Relaxed structures: In0.375Ga0.625As0.875Sb0.125/Al0.125Ga0.875As0.625Sb0.375 on InP(001)

Each layer is strained to the substrate's lattice, and an alloy is one quasirandom cell.

A superlattice of the two layers (Al2As39Ga37In9Sb9), relaxed in r2SCAN:
96
Lattice="8.3226 0 0 0 8.3226 0 0 0 34.9026" pbc="T T T"
In 0.02 4.147 0.745
In 0.021 0.011 0.754
In 4.142 0.091 0.826
Ga 4.149 4.08 0.783
As 6.15 4.132 2.223
As 6.26 0.024 2.346
As 2.18 4.13 2.282
As 2.064 0.023 2.414
Ga 6.21 6.208 3.604
Ga 6.231 2.114 3.681
Ga 2.122 6.204 3.681
Ga 2.102 2.116 3.76
As 8.29 6.139 4.954
As 4.208 2.079 5.138
As 8.288 2.186 5.063
As 4.205 6.236 5.062
Ga 4.25 4.193 6.483
Ga 8.221 4.208 6.471
Ga 4.252 8.282 6.493
In 8.24 8.283 6.494
As 6.236 4.251 7.944
Sb 2.071 4.233 7.953
Sb 2.187 8.243 8.083
As 6.137 8.223 8.06
In 6.198 2.113 9.504
Ga 6.2 6.197 9.495
In 2.115 2.125 9.719
Ga 2.111 6.189 9.67
As 8.279 6.231 10.913
As 4.198 6.122 11.037
As 8.259 2.075 11.113
As 4.221 2.196 11.239
Ga 4.193 4.212 12.639
In 8.292 4.209 12.602
In 4.188 8.27 12.596
In 8.29 8.261 12.599
As 2.167 4.195 14.078
As 6.155 4.199 14.146
As 2.082 8.298 14.154
As 6.236 8.295 14.22
Ga 2.109 2.101 15.459
Ga 6.213 2.1 15.508
Ga 2.096 6.23 15.522
Ga 6.227 6.231 15.577
As 0.015 2.105 16.826
As 4.143 2.087 16.903
As 0.017 6.227 16.903
As 4.143 6.241 16.939
Ga 0.015 0.036 18.222
Ga 4.144 0.008 18.287
Ga 0.014 4.135 18.253
Ga 4.145 4.159 18.298
As 6.264 0.022 19.599
As 6.259 4.147 19.619
As 2.055 0.02 19.665
As 2.06 4.148 19.68
Ga 6.316 6.252 20.944
Ga 6.253 2.077 21.011
Ga 1.99 6.25 21.028
Ga 2.071 2.08 21.088
As 4.205 2.081 22.436
As 8.284 2.08 22.441
As 8.274 6.245 22.437
Sb 4.193 6.248 22.484
Ga 8.238 0.006 23.825
Al 8.222 4.157 23.817
Ga 4.266 0.121 23.931
Al 4.278 4.032 23.941
As 6.286 0.037 25.35
Sb 2.056 0.041 25.366
Sb 2.049 4.12 25.366
As 6.29 4.125 25.361
Ga 6.254 6.249 26.706
Ga 6.348 2.075 26.818
Ga 2.084 6.243 26.875
Ga 1.958 2.08 26.995
Sb 4.195 2.079 28.372
As 8.272 2.074 28.392
Sb 4.21 6.247 28.37
Sb 8.286 6.253 28.374
Ga 8.293 0.102 29.885
Ga 8.293 4.063 29.851
Ga 4.189 4.159 29.948
Ga 4.188 0.007 29.957
As 2.049 4.135 31.242
As 2.066 0.034 31.275
As 6.257 0.034 31.336
As 6.275 4.135 31.306
Ga 1.986 6.233 32.596
Ga 6.337 6.234 32.647
Ga 2.094 2.1 32.695
Ga 6.23 2.099 32.746
As 0.018 2.079 34.051
As 4.145 2.166 34.129
As 0.019 6.243 34.061
Sb 4.145 6.17 34.104
